Relaxed surfaces of Bi2P3Se9 (P21/c)

Miller indices refer to the conventional cell with roughly a = 9.6 Å, b = 7.6 Å, c = 23.4 Å, beta = 113.2°. A slab's termination, or an adsorbate's site, needn't be the most stable one. Unless it was free, the lattice is the bulk crystal's, which may come from another functional.

A (001) slab (8 Bi, 12 P and 36 Se atoms), relaxed in r2SCAN+rVV10:
56
Lattice="7.4629 0 0 0 9.6011 0 0 0 36.363" pbc="T T F"
Se 1.811 4.832 7.324
Se 5.778 4.999 8.343
Se 3.443 1.812 8.611
P 2.611 3.783 9.011
Bi 0.649 6.374 9.696
Bi 5.999 2.165 9.922
P 4.244 5.072 9.895
Se 0.909 9.572 10.332
Se 3.385 6.996 10.401
Se 1.184 3.841 10.744
Se 4.883 3.906 11.674
Se 5.064 0.372 11.817
P 7.01 8.954 11.908
Se 6.775 6.787 12.171
Se 0.62 2.187 13.823
P 0.421 0.004 13.872
Se 2.362 8.584 14.006
Se 2.574 5.105 14.256
Se 6.405 5.025 15.253
Se 6.448 8.916 15.372
Se 4.113 1.987 15.459
P 3.244 3.921 15.984
Bi 1.375 6.928 16.016
Bi 6.833 2.334 16.375
P 4.891 5.173 16.857
Se 4.053 7.176 17.207
Se 1.742 3.971 17.581
Se 1.91 0.306 17.715
Se 5.641 4.175 18.648
Se 5.474 0.51 18.782
Se 0.321 6.906 19.156
P 1.16 8.909 19.506
Bi 3.101 2.147 19.988
Bi 5.107 7.154 20.347
P 6.975 0.559 20.379
Se 0.382 2.494 20.904
Se 2.717 5.166 20.991
Se 2.674 9.057 21.11
Se 6.305 8.977 22.107
Se 6.094 5.498 22.357
Se 4.351 2.294 22.54
P 4.153 4.477 22.491
Se 3.044 7.295 24.192
Se 1.333 4.109 24.546
P 3.278 5.128 24.455
Se 1.152 0.574 24.689
Se 4.916 0.64 25.619
Se 4.64 4.51 26.031
Se 7.116 7.086 25.962
Bi 2.267 2.315 26.441
P 0.512 9.01 26.468
Bi 4.38 7.708 26.667
P 6.343 0.697 27.352
Se 7.175 2.669 27.752
Se 2.046 9.083 28.02
Se 5.542 9.25 29.039

A (001) slab (8 Bi, 12 P and 36 Se atoms), relaxed in r2SCAN+rVV10:
56
Lattice="7.4629 0 0 0 9.6011 0 0 0 33.6642" pbc="T T F"
P 0.369 0.013 7.178
Se 0.676 2.205 7.233
Se 2.302 8.532 7.334
Se 2.592 5.082 7.674
Se 6.422 5.067 8.632
Se 6.496 8.988 8.809
Se 4.142 1.977 8.888
P 3.274 3.915 9.404
Bi 1.39 6.93 9.418
Bi 6.889 2.367 9.739
P 4.92 5.193 10.254
Se 4.057 7.185 10.612
Se 1.77 3.978 10.996
Se 1.937 0.302 11.11
Se 5.688 4.209 12.042
Se 5.51 0.529 12.183
Se 0.339 6.917 12.556
P 1.187 8.915 12.908
Bi 3.135 2.158 13.395
Bi 5.124 7.203 13.725
P 7.008 0.574 13.784
Se 0.418 2.507 14.309
Se 2.74 5.173 14.343
Se 2.701 9.058 14.519
Se 6.33 8.997 15.512
P 4.174 4.504 15.85
Se 6.099 5.55 15.756
Se 4.403 2.321 15.926
Se 3.06 7.28 17.739
P 3.289 5.098 17.815
Se 1.364 4.052 17.908
Se 1.133 0.604 18.152
Se 4.762 0.543 19.145
Se 4.722 4.428 19.322
Se 7.045 7.094 19.355
Bi 2.338 2.398 19.939
P 0.455 9.027 19.88
Bi 4.328 7.443 20.269
P 6.275 0.686 20.756
Se 7.124 2.684 21.109
Se 1.953 9.073 21.481
Se 1.775 5.393 21.622
Se 5.526 9.299 22.554
Se 5.693 5.624 22.668
Se 3.406 2.416 23.053
P 2.543 4.408 23.411
Bi 0.574 7.234 23.925
Bi 6.072 2.671 24.247
P 4.189 5.686 24.26
Se 3.321 7.624 24.776
Se 0.967 0.613 24.855
Se 1.04 4.534 25.032
Se 4.871 4.52 25.99
Se 5.161 1.07 26.33
Se 6.787 7.396 26.431
P 7.094 9.588 26.486

A (10-4) slab (16 Bi, 24 P and 72 Se atoms), relaxed in r2SCAN+rVV10:
112
Lattice="7.4629 0 0 0 36.1689 0 0 0 24.5256" pbc="T T F"
Se 6.718 4.825 7.038
Se 4.476 22.91 7.038
Se 4.823 11.724 7.375
Se 6.371 29.808 7.375
Se 5.583 17.245 7.622
Se 5.611 35.33 7.622
Se 2.472 6.437 7.917
Se 1.259 24.521 7.917
Se 0.93 12.196 8.253
Se 2.801 30.28 8.253
Se 1.8 0.143 8.36
Bi 6.856 2.349 8.421
Se 1.932 18.228 8.36
Bi 4.338 20.434 8.421
P 0.703 5.544 8.539
Bi 6.049 14.151 8.523
P 3.028 23.629 8.539
Bi 5.145 32.235 8.523
Se 6.762 8.885 8.605
Se 4.432 26.97 8.605
Se 4.152 2.989 8.839
Se 3.314 14.974 8.751
Se 7.043 21.073 8.839
Se 0.417 33.058 8.751
P 4.072 11.593 9.403
P 7.122 29.677 9.403
P 3.305 1.105 9.576
P 2.433 13.118 9.576
P 6.218 17.67 9.638
P 0.426 19.19 9.576
P 1.299 31.202 9.576
P 4.976 35.755 9.638
P 7.043 7.047 9.817
P 4.151 25.132 9.817
Se 3.305 9.654 10.034
Se 0.427 27.738 10.034
Se 0.856 3.896 10.088
Se 2.875 21.98 10.088
Se 5.174 6.233 10.596
Bi 0.575 10.259 10.62
Se 6.021 24.317 10.596
Bi 3.157 28.343 10.62
Se 7.08 15.882 10.656
Se 4.115 33.967 10.656
Se 5.608 12.51 10.758
Se 5.587 30.594 10.758
Se 6.419 0.651 10.944
Se 4.775 18.735 10.944
Bi 2.452 16.915 11.27
Bi 1.279 34.999 11.27
Se 0.992 7.478 11.477
Se 2.739 25.563 11.477
Se 1.729 13.24 11.625
Se 2.003 31.324 11.625
Se 2.669 1.188 11.693
Se 1.062 19.273 11.693
Se 4.794 3.718 12.833
Se 6.401 21.802 12.833
Se 5.46 9.751 12.9
Se 5.734 27.835 12.9
Se 4.724 15.512 13.048
Se 6.47 33.597 13.048
Bi 6.184 6.076 13.255
Bi 5.01 24.16 13.255
Se 1.044 4.255 13.582
Se 2.687 22.339 13.582
Se 1.876 10.481 13.767
Se 1.855 28.565 13.767
Se 3.348 7.108 13.869
Bi 4.306 12.731 13.906
Se 1.442 16.758 13.93
Se 0.383 25.193 13.869
Bi 6.888 30.816 13.906
Se 2.289 34.842 13.93
Se 6.607 1.01 14.438
Se 4.588 19.094 14.438
Se 7.036 13.336 14.491
Se 4.158 31.421 14.491
P 3.312 15.943 14.709
P 0.42 34.027 14.709
P 4.158 3.801 14.95
P 2.486 5.32 14.887
P 6.164 9.873 14.95
P 7.036 21.885 14.95
P 1.245 23.405 14.887
P 5.03 27.957 14.95
P 0.34 11.397 15.123
P 3.391 29.482 15.123
Se 3.311 1.917 15.687
Se 0.42 20.002 15.687
Se 7.046 8.016 15.775
Se 4.149 26.101 15.775
Se 3.031 14.105 15.921
Se 0.701 32.19 15.921
Bi 2.318 8.84 16.002
P 4.434 17.446 15.986
Bi 1.414 26.924 16.002
P 6.76 35.53 15.986
Bi 0.606 2.557 16.104
Bi 3.125 20.641 16.104
Se 5.663 4.762 16.166
Se 5.531 22.847 16.166
Se 4.662 10.794 16.273
Se 6.533 28.879 16.273
Se 6.204 16.553 16.608
Se 4.991 34.638 16.608
Se 1.852 5.745 16.903
Se 1.88 23.829 16.903
Se 1.092 11.267 17.15
Se 2.64 29.351 17.15
Se 0.744 0.081 17.487
Se 2.987 18.165 17.487

A (11-1) slab (16 Bi, 24 P and 72 Se atoms), relaxed in r2SCAN+rVV10 with the first 42 atoms held:
112
Lattice="12.1605 0 0 0.505 21.0107 0 0 0 25.5949" pbc="T T F"
P 6.499 7.482 10.624
Se 8.446 0.92 10.834
Se 12.101 8.037 10.916
Bi 2.724 13.96 10.94
Se 10.546 4.656 11.003
Se 11.943 1.334 11.101
Se 8.561 8.007 11.116
P 6.151 14.445 11.134
Se 4.897 16.229 11.089
Se 2.325 4.298 11.156
Se 10.377 11.616 11.247
Se 8.248 14.813 11.683
Se 11.718 15.344 11.681
Se 10.585 18.75 11.682
Se 5.532 5.908 11.808
Se 2.235 18.525 11.758
Bi 7.807 3.472 11.898
Se 1.804 11.445 11.881
Se 5.716 19.97 12.194
Se 5.114 12.845 12.265
Bi 7.637 17.962 12.474
Bi 0.449 3.158 13.121
Se 2.971 8.276 13.33
Se 2.369 1.151 13.401
Se 6.281 9.676 13.714
Bi 12.439 17.648 13.697
Se 5.851 2.596 13.837
Se 2.554 15.213 13.787
Se 9.661 2.37 13.913
Se 8.528 5.777 13.914
Se 11.998 6.308 13.912
Se 9.869 9.505 14.348
Se 5.76 16.823 14.439
Se 3.189 4.892 14.506
P 1.935 6.676 14.461
Se 11.684 13.114 14.479
Se 8.303 19.787 14.493
Se 9.7 16.465 14.592
Bi 5.361 7.161 14.655
Se 8.145 13.084 14.679
Se 11.8 20.201 14.761
P 1.586 13.639 14.971
Se 7.722 7.946 7.334
Se 6.64 1.125 7.538
Se 7.119 15.124 7.814
Se 10.473 2.566 7.912
Se 4.472 6.335 7.902
Se 10.744 9.531 7.918
Se 2.239 2.335 8.008
Bi 4.894 3.33 8.078
Se 1.065 5.804 8.146
Se 2.243 9.413 8.411
Bi 4.902 17.21 8.474
Se 0.789 19.691 8.544
P 6.604 6.564 8.554
Se 4.114 13.124 8.551
Se 10.316 16.67 8.588
Se 7.667 4.651 8.666
Se 2.175 16.323 8.749
Se 0.566 13.014 8.819
Bi 10.003 6.999 8.956
P 6.203 13.581 9.024
Se 4.12 19.889 8.955
P 1.279 3.913 9.223
Se 7.554 11.885 9.207
P 0.258 9.531 9.322
Se 7.495 18.466 9.333
Bi 9.723 13.762 9.54
P 6.57 0.897 9.706
P 11.399 3.016 9.724
P 1.205 18.076 9.813
P 6.044 19.967 10.036
Bi 2.876 7.298 10.13
Se 5.144 9.172 10.38
P 12.371 11.511 10.364
P 11.398 17.11 10.377
Se 5.072 2.334 10.61
Se 3.013 18.787 14.985
P 8.848 4.011 15.218
P 7.875 9.61 15.231
Se 2.942 11.949 15.215
Bi 5.209 13.823 15.465
P 2.041 1.154 15.558
P 6.88 3.045 15.782
P 8.847 18.105 15.871
P 1.516 20.224 15.889
Bi 10.522 7.359 16.055
Se 0.591 2.655 16.262
P 7.828 11.59 16.273
Se 0.531 9.236 16.388
P 6.807 17.208 16.372
Se 3.966 1.231 16.64
P 1.883 7.54 16.57
Bi 10.243 14.122 16.639
Se 5.91 4.798 16.846
Se 7.52 8.107 16.776
Se 0.418 16.47 16.929
Se 9.93 4.451 17.007
Se 3.972 7.997 17.044
P 1.482 14.557 17.04
Se 7.297 1.43 17.051
Bi 3.184 3.91 17.121
Se 5.842 11.708 17.184
Se 7.021 15.317 17.449
Bi 3.191 17.79 17.517
Se 5.846 18.786 17.587
Se 9.502 11.59 17.677
Se 3.614 14.786 17.693
Se 9.773 18.555 17.683
Se 0.967 5.996 17.781
Se 1.445 19.996 18.056
Se 0.364 13.175 18.261

A (102) slab (16 Bi, 24 P and 72 Se atoms), relaxed in r2SCAN+rVV10 with the first 48 atoms held:
112
Lattice="7.4629 0 0 0 35.1355 0 0 0 24.8965" pbc="T T F"
P 4.913 0.386 10.257
Se 1.044 10.806 10.283
P 6.281 17.954 10.257
Se 2.688 28.374 10.283
P 4.194 12.145 10.355
P 7 29.713 10.355
P 0.438 5.675 10.546
P 3.293 23.243 10.546
Bi 1.379 2.245 10.623
Bi 2.352 19.813 10.623
Se 4.871 10.166 11.033
Bi 0.607 13.641 10.977
Se 6.323 27.734 11.033
Bi 3.124 31.209 10.977
Se 5.521 16.088 11.092
Se 5.674 33.655 11.092
Se 6.468 4.233 11.346
Se 4.726 21.801 11.346
Se 4.065 1.773 11.738
Se 7.129 19.341 11.738
Se 0.664 7.473 11.784
Se 3.068 25.041 11.784
Se 3.325 13.389 11.926
Se 0.407 30.956 11.926
Se 4.138 6.355 12.97
Se 7.056 23.922 12.97
Se 6.799 12.27 13.113
Se 4.395 29.838 13.113
Se 0.334 0.402 13.158
Se 3.397 17.97 13.158
Se 0.995 15.51 13.55
Se 2.736 33.078 13.55
Se 1.942 3.656 13.805
Se 1.789 21.223 13.805
Bi 6.856 6.102 13.92
Se 2.592 9.577 13.863
Bi 4.338 23.67 13.92
Se 1.14 27.145 13.863
Bi 6.084 17.498 14.273
Bi 5.111 35.066 14.273
P 7.025 14.068 14.351
P 4.17 31.636 14.351
P 3.269 7.598 14.542
P 0.463 25.166 14.542
P 1.182 1.789 14.639
Se 6.419 8.937 14.613
P 2.55 19.357 14.639
Se 4.775 26.505 14.613
Se 7.117 4.384 7.404
Se 3.359 10.303 7.386
Se 7.04 16.091 7.373
Se 4.077 21.952 7.404
Se 0.372 27.87 7.386
Se 4.154 33.659 7.373
Se 0.933 7.869 7.89
Se 2.799 25.437 7.89
Se 2.502 1.734 8.07
Se 1.868 13.571 8.135
Se 1.229 19.302 8.07
Se 1.864 31.139 8.135
P 7.125 6.182 8.477
P 4.069 23.75 8.477
Bi 6.061 9.485 8.562
Bi 5.134 27.053 8.562
Bi 4.274 15.708 8.666
Bi 6.921 33.276 8.666
P 0.473 17.402 8.833
P 3.259 34.97 8.833
Se 6.434 1.186 8.898
Se 5.082 7.016 8.939
P 2.573 11.627 8.885
Se 4.76 18.754 8.898
Se 6.113 24.584 8.939
P 1.158 29.195 8.885
Se 5.682 13.125 9.026
Se 5.513 30.692 9.026
Se 2.421 4.751 10.183
Se 1.31 22.318 10.183
Se 1.923 16.545 10.277
Se 1.809 34.113 10.277
Se 5.54 3.198 14.62
Se 5.654 20.766 14.62
Se 5.042 14.993 14.714
Se 6.152 32.56 14.714
Se 1.781 6.619 15.87
Se 1.95 24.186 15.87
Se 2.703 0.989 15.999
P 4.89 8.116 16.011
Se 2.381 12.727 15.958
Se 1.029 18.557 15.999
P 6.304 25.684 16.011
Se 1.35 30.295 15.958
P 6.99 2.341 16.063
P 4.204 19.909 16.063
Bi 3.189 4.035 16.231
Bi 0.542 21.603 16.231
Bi 1.402 10.258 16.335
Bi 2.329 27.826 16.335
P 0.338 13.561 16.42
P 3.394 31.129 16.42
Se 6.234 0.441 16.827
Se 5.595 6.172 16.761
Se 4.961 18.009 16.827
Se 5.599 23.74 16.761
Se 6.53 11.874 17.006
Se 4.664 29.442 17.006
Se 0.423 3.652 17.523
Se 4.103 9.441 17.51
Se 0.345 15.359 17.492
Se 3.309 21.22 17.523
Se 7.091 27.008 17.51
Se 3.386 32.927 17.492
